Relaxed structures: F-43m CuCl(110) on R-3c Ba3W2O9(11-23)

6 cells of CuCl(110) on 1 of Ba3W2O9(11-23), with [1-10] along [01-1-1]; the film is strained by +1.7% and −2.4% in the plane and +0.2% along its normal. The learned potential PET-MAD placed the film on the substrate, for up to three pairs of terminations. DFT then relaxed up to 6 Å on each side of the interface, with the rest of the substrate held and the rest of the film rigid, and the same atoms of each slab alone.

The interface (36 Ba, 72 Cl, 72 Cu, 108 O and 24 W atoms), relaxed in r2SCAN+rVV10:
312
Lattice="7.4355 0 0 -0.5753 16.0933 0 0 0 57.6" pbc="T T F"
O 3.877 14.626 6.76
O 1.088 14.012 7.631
W 2.544 15.011 7.861
O 2.795 0.661 7.976
O 3.672 3.433 8.04
O 4.86 6.156 8.235
Ba 5.936 13.717 8.3
O -0.318 11.528 8.46
O 4.727 10.418 8.857
W 4.267 4.713 9.113
O 7.195 0.211 9.241
Ba 1.237 2.838 9.17
O 0.395 9.067 9.185
O 2.369 5.433 9.344
Ba 3.358 8.235 9.423
O 3.258 14.51 9.434
O 5.875 3.955 9.628
W 6.401 10.197 9.579
Ba 1.838 12.053 9.791
Ba 4.689 1.318 9.928
Ba 7 6.663 9.964
O 5.688 8.723 10.639
O 3.372 3.56 10.763
O 0.39 14.213 10.766
O 2.017 0.727 10.878
O 4.351 5.903 10.89
W -0.159 15.944 10.891
O 6.909 11.175 11.034
O 0.88 4.427 11.4
W 2.47 5.317 11.41
O 1.944 7.062 11.479
O 2.905 9.931 11.505
O 5.44 15.367 11.546
O 6.988 1.618 11.576
O 4.106 12.485 11.583
Ba 5.589 3.981 12.533
O 4.508 1.24 12.628
O 6.708 6.639 12.715
Ba 0.4 9.363 12.695
W 3.611 11.142 12.671
Ba 2.697 14.683 12.695
O 1.713 11.994 12.781
Ba 6.447 13.122 13.027
O 0.011 15.846 12.993
W 6.114 0.565 13.148
O 3.057 5.018 13.1
Ba 1.824 2.372 13.176
Ba 4.181 7.733 13.22
O 5.177 10.406 13.199
O 6.742 1.835 14.275
O 2.722 10.131 14.264
O 3.723 12.479 14.264
O 5.044 15.319 14.265
O 0.4 4.629 14.374
W -0.087 6.376 14.388
O 1.504 7.246 14.364
W 1.813 11.905 14.848
O 0.222 11.036 14.872
O 1.326 13.652 14.862
O 2.994 0.354 14.962
O 4.117 2.962 14.971
O 5.439 5.803 14.973
O 6.44 8.151 14.973
Ba 2.722 5.148 16.048
O 3.939 7.838 16.017
Ba 4.986 10.553 16.015
Ba -0.118 15.929 16.048
W 3.63 1.622 16.091
O 6.137 13.223 16.116
O 1.721 2.436 16.179
O 0.005 6.337 16.464
O 2.449 11.643 16.526
O 5.222 0.935 16.625
Ba 6.439 3.625 16.594
W 5.531 7.151 16.551
Ba 1.269 8.937 16.594
Ba 3.6 14.313 16.627
O 2.722 0.622 17.67
O 3.723 2.97 17.67
O 5.044 5.811 17.671
O 6.167 8.419 17.68
O -0.176 11.214 17.78
W 6.773 12.961 17.794
O 0.929 13.831 17.77
O 0.222 1.527 18.278
W 1.813 2.397 18.254
O 1.326 4.144 18.268
O 2.419 6.938 18.368
O 3.542 9.547 18.377
O 4.863 12.387 18.378
O 5.864 14.736 18.378
Ba 4.986 1.044 19.421
O 3.364 14.422 19.423
O 6.137 3.715 19.522
Ba -0.118 6.42 19.454
W 3.055 8.206 19.497
Ba 2.147 11.733 19.454
O 1.145 9.021 19.585
O 2.449 2.134 19.932
O 6.865 12.921 19.869
Ba 3.6 4.805 20.033
O 4.647 7.519 20.031
Ba 5.864 10.209 20
W 4.956 13.736 19.957
Ba 0.693 15.522 20
O 2.147 7.206 21.076
O 3.148 9.555 21.076
O 4.469 12.395 21.077
O 5.592 15.004 21.087
O 7.26 1.705 21.186
W 6.773 3.452 21.2
O 0.929 4.322 21.176
O 7.082 8.111 21.684
W 1.238 8.981 21.66
O 0.751 10.728 21.674
O 3.542 0.038 21.783
O 4.863 2.879 21.785
O 5.864 5.227 21.785
O 1.844 13.523 21.774
Ba 4.409 7.634 22.849
Ba 2.156 2.211 22.894
O 3.383 4.925 22.876
O 5.51 10.298 22.944
Ba 6.745 12.999 22.892
W 2.476 14.792 22.896
O 0.573 15.6 23.005
Ba 5.919 0.653 23.292
O 6.867 3.387 23.264
O 1.861 8.705 23.342
W 4.961 4.205 23.385
Ba 0.678 6.022 23.395
O 4.081 14.126 23.427
Ba 2.993 11.403 23.483
O 3.171 0.054 24.47
O 4.501 2.854 24.502
O 5.632 5.455 24.506
O 1.59 13.787 24.471
O 6.606 8.316 24.611
W 6.129 10.069 24.633
O 0.285 10.927 24.603
O 0.758 1.194 25.101
O 1.727 4.111 25.092
W 0.729 15.548 25.118
O 4.213 9.491 25.22
O 5.201 11.833 25.179
O 6.545 14.706 25.177
O 2.945 6.759 25.575
Ba 6.778 3.309 26.217
Ba 1.537 8.774 26.163
Ba 3.956 14.239 26.177
O 2.678 11.422 26.291
W 2.183 5.245 26.414
O 0.574 6.299 26.497
O 6.208 10.047 26.702
O 1.432 15.252 26.735
Ba 5.333 7.035 26.792
W 4.312 10.782 26.811
O 3.874 4.707 26.866
Ba 0.041 12.561 26.996
O 5.284 0.714 27.126
Ba 2.976 2.024 27.065
O 1.472 4.216 27.832
O 4.819 12.224 27.768
O 0.502 1.378 27.878
O 3.769 9.475 27.979
O 6.314 14.716 28.179
W 6.579 0.354 28.343
Cl 5.869 3.722 29.005
Cl 2.898 6.841 29.501
Cl 2.102 12.458 29.538
Cu 0.856 4.226 29.606
Cu 3.9 9.414 29.829
Cl 6.13 7.228 29.911
Cu 4.249 12.133 29.853
O 6.055 0.743 30.004
Cl 2.783 1.44 30.032
Cu 0.816 6.857 30.066
Cl 6.342 11.549 30.164
Cu 4.81 2.331 30.647
Cu 0.132 13.149 30.968
Cu 2.41 5.466 31.381
Cu 6.644 5.493 31.37
Cu 2.157 11.328 31.503
Cl 4.292 14.401 31.585
Cu 3.443 0.044 31.677
Cl 0.815 9.354 31.696
Cl 0.779 3.809 31.801
Cu 6.02 0.435 31.886
Cl 4.516 4.301 31.875
Cl 0.534 15.063 31.875
Cl 4.129 9.438 31.972
Cu 6.251 10.027 32.438
Cu 1.02 7.382 32.708
Cu 4.818 2.541 33.218
Cu 0.671 13.372 33.403
Cu 4.387 13.292 33.541
Cl 2.844 6.496 33.613
Cl 6.536 6.497 33.625
Cu 4.827 7.936 33.558
Cl 2.997 1.161 33.699
Cu 1.193 2.463 33.662
Cl 2.472 11.951 33.681
Cl 6.249 11.956 33.732
Cl 6.637 1.263 33.803
Cl 0.953 3.776 35.507
Cl 4.671 3.776 35.507
Cu 2.818 5.142 35.505
Cu 6.536 5.142 35.505
Cl 0.761 9.141 35.507
Cl 4.479 9.141 35.507
Cu 2.627 10.507 35.505
Cu 6.344 10.507 35.505
Cl 0.57 14.505 35.507
Cl 4.287 14.505 35.507
Cu 2.435 15.871 35.505
Cu 6.153 15.871 35.505
Cl 2.908 1.094 37.395
Cl 6.626 1.094 37.395
Cu 1.055 2.46 37.394
Cu 4.773 2.46 37.394
Cl 2.716 6.459 37.395
Cl 6.434 6.459 37.395
Cu 0.864 7.824 37.394
Cu 4.581 7.824 37.394
Cl 2.524 11.823 37.395
Cl 6.242 11.823 37.395
Cu 0.672 13.189 37.394
Cu 4.389 13.189 37.394
Cl 0.953 3.776 39.283
Cl 4.671 3.776 39.283
Cu 2.818 5.142 39.282
Cu 6.536 5.142 39.282
Cl 0.761 9.141 39.283
Cl 4.479 9.141 39.283
Cu 2.627 10.507 39.282
Cu 6.344 10.507 39.282
Cl 0.57 14.505 39.283
Cl 4.287 14.505 39.283
Cu 2.435 15.871 39.282
Cu 6.153 15.871 39.282
Cl 2.908 1.094 41.172
Cl 6.626 1.094 41.172
Cu 1.055 2.46 41.17
Cu 4.773 2.46 41.17
Cl 2.716 6.459 41.172
Cl 6.434 6.459 41.172
Cu 0.864 7.824 41.17
Cu 4.581 7.824 41.17
Cl 2.524 11.823 41.172
Cl 6.242 11.823 41.172
Cu 0.672 13.189 41.17
Cu 4.389 13.189 41.17
Cl 0.953 3.776 43.06
Cl 4.671 3.776 43.06
Cu 2.818 5.142 43.058
Cu 6.536 5.142 43.058
Cl 0.761 9.141 43.06
Cl 4.479 9.141 43.06
Cu 2.627 10.507 43.058
Cu 6.344 10.507 43.058
Cl 0.57 14.505 43.06
Cl 4.287 14.505 43.06
Cu 2.435 15.871 43.058
Cu 6.153 15.871 43.058
Cl 2.908 1.094 44.948
Cl 6.626 1.094 44.948
Cu 1.055 2.46 44.947
Cu 4.773 2.46 44.947
Cl 2.716 6.459 44.948
Cl 6.434 6.459 44.948
Cu 0.864 7.824 44.947
Cu 4.581 7.824 44.947
Cl 2.524 11.823 44.948
Cl 6.242 11.823 44.948
Cu 0.672 13.189 44.947
Cu 4.389 13.189 44.947
Cl 0.933 3.992 46.638
Cl 4.651 3.992 46.638
Cl 0.741 9.356 46.638
Cl 4.459 9.356 46.638
Cl 0.549 14.721 46.638
Cl 4.267 14.721 46.638
Cu 2.825 5.266 47.206
Cu 6.543 5.266 47.206
Cu 2.634 10.63 47.206
Cu 6.351 10.63 47.206
Cu 2.442 15.995 47.206
Cu 6.16 15.995 47.206
Cl 2.793 1.59 48.665
Cl 6.511 1.59 48.665
Cl 2.601 6.954 48.665
Cl 6.319 6.954 48.665
Cl 2.409 12.319 48.665
Cl 6.127 12.319 48.665
Cu 0.886 3.322 48.773
Cu 4.604 3.322 48.773
Cu 0.694 8.686 48.773
Cu 4.412 8.686 48.773
Cu 0.502 14.051 48.773
Cu 4.22 14.051 48.773
Cu 2.766 4.951 49.745
Cu 6.484 4.951 49.745
Cu 2.574 10.315 49.745
Cu 6.292 10.315 49.745
Cu 2.383 15.68 49.745
Cu 6.1 15.68 49.745
Cl 0.891 4.148 50.824
Cl 4.608 4.148 50.824
Cl 0.699 9.513 50.824
Cl 4.417 9.513 50.824
Cl 0.507 14.877 50.824
Cl 4.225 14.877 50.824

The strained slab of F-43m CuCl(110) alone (72 Cl and 72 Cu atoms), relaxed in r2SCAN+rVV10:
144
Lattice="7.4355 0 0 -0.5753 16.0933 0 0 0 34.56" pbc="T T F"
Cl 2.774 1.49 6.678
Cl 6.492 1.491 6.678
Cl 2.614 6.854 6.679
Cl 6.332 6.854 6.679
Cl 2.439 12.222 6.681
Cl 6.157 12.221 6.678
Cu 0.921 2.289 7.766
Cu 4.639 2.287 7.769
Cu 0.766 7.651 7.771
Cu 4.486 7.652 7.771
Cu 0.596 13.018 7.771
Cu 4.318 13.017 7.771
Cu 2.746 0.696 8.739
Cu 6.465 0.692 8.738
Cu 6.316 6.045 8.735
Cu 2.597 6.059 8.739
Cu 2.419 11.414 8.737
Cu 6.141 11.412 8.735
Cl 0.807 4.294 8.829
Cl 4.525 4.293 8.829
Cl 0.632 9.657 8.828
Cl 4.349 9.658 8.828
Cl 0.416 15.02 8.83
Cl 4.134 15.018 8.832
Cu 1.083 2.621 10.312
Cu 4.801 2.624 10.315
Cu 0.874 7.987 10.318
Cu 4.593 7.988 10.317
Cu 0.705 13.352 10.316
Cu 4.424 13.352 10.317
Cl 2.895 1.311 10.874
Cl 6.612 1.311 10.873
Cl 2.694 6.675 10.876
Cl 6.411 6.674 10.872
Cl 2.515 12.039 10.874
Cl 6.233 12.038 10.873
Cl 0.955 3.774 12.557
Cl 4.673 3.774 12.557
Cu 2.82 5.139 12.555
Cu 6.538 5.139 12.555
Cl 0.764 9.138 12.557
Cl 4.481 9.138 12.557
Cu 2.629 10.504 12.555
Cu 6.346 10.504 12.555
Cl 0.572 14.503 12.557
Cl 4.29 14.503 12.557
Cu 2.437 15.868 12.555
Cu 6.155 15.868 12.555
Cl 2.91 1.092 14.445
Cl 6.628 1.092 14.445
Cu 1.057 2.457 14.444
Cu 4.775 2.457 14.444
Cl 2.718 6.456 14.445
Cl 6.436 6.456 14.445
Cu 0.866 7.822 14.444
Cu 4.583 7.822 14.444
Cl 2.526 11.82 14.445
Cl 6.244 11.82 14.445
Cu 0.674 13.186 14.444
Cu 4.392 13.186 14.444
Cl 0.955 3.774 16.334
Cl 4.673 3.774 16.334
Cu 2.82 5.139 16.332
Cu 6.538 5.139 16.332
Cl 0.764 9.138 16.334
Cl 4.481 9.138 16.334
Cu 2.629 10.504 16.332
Cu 6.346 10.504 16.332
Cl 0.572 14.503 16.334
Cl 4.29 14.503 16.334
Cu 2.437 15.868 16.332
Cu 6.155 15.868 16.332
Cl 2.91 1.092 18.222
Cl 6.628 1.092 18.222
Cu 1.057 2.457 18.22
Cu 4.775 2.457 18.22
Cl 2.718 6.456 18.222
Cl 6.436 6.456 18.222
Cu 0.866 7.822 18.22
Cu 4.583 7.822 18.22
Cl 2.526 11.82 18.222
Cl 6.244 11.82 18.222
Cu 0.674 13.186 18.22
Cu 4.392 13.186 18.22
Cl 0.955 3.774 20.11
Cl 4.673 3.774 20.11
Cu 2.82 5.139 20.108
Cu 6.538 5.139 20.108
Cl 0.764 9.138 20.11
Cl 4.481 9.138 20.11
Cu 2.629 10.504 20.108
Cu 6.346 10.504 20.108
Cl 0.572 14.503 20.11
Cl 4.29 14.503 20.11
Cu 2.437 15.868 20.108
Cu 6.155 15.868 20.108
Cl 2.91 1.092 21.998
Cl 6.628 1.092 21.998
Cu 1.057 2.457 21.997
Cu 4.775 2.457 21.997
Cl 2.718 6.456 21.998
Cl 6.436 6.456 21.998
Cu 0.866 7.822 21.997
Cu 4.583 7.822 21.997
Cl 2.526 11.82 21.998
Cl 6.244 11.82 21.998
Cu 0.674 13.186 21.997
Cu 4.392 13.186 21.997
Cl 0.935 3.989 23.688
Cl 4.653 3.989 23.688
Cl 0.743 9.353 23.688
Cl 4.461 9.353 23.688
Cl 0.551 14.718 23.688
Cl 4.269 14.718 23.688
Cu 2.827 5.263 24.256
Cu 6.545 5.263 24.256
Cu 2.636 10.628 24.256
Cu 6.353 10.628 24.256
Cu 2.444 15.992 24.256
Cu 6.162 15.992 24.256
Cl 2.795 1.587 25.715
Cl 6.513 1.587 25.715
Cl 2.603 6.952 25.715
Cl 6.321 6.952 25.715
Cl 2.412 12.316 25.715
Cl 6.129 12.316 25.715
Cu 0.888 3.319 25.823
Cu 4.606 3.319 25.823
Cu 0.696 8.684 25.823
Cu 4.414 8.684 25.823
Cu 0.504 14.048 25.823
Cu 4.222 14.048 25.823
Cu 2.768 4.948 26.795
Cu 6.486 4.948 26.795
Cu 2.577 10.312 26.795
Cu 6.294 10.312 26.795
Cu 2.385 15.677 26.795
Cu 6.103 15.677 26.795
Cl 0.893 4.146 27.874
Cl 4.61 4.146 27.874
Cl 0.701 9.51 27.874
Cl 4.419 9.51 27.874
Cl 0.509 14.874 27.874
Cl 4.227 14.874 27.874
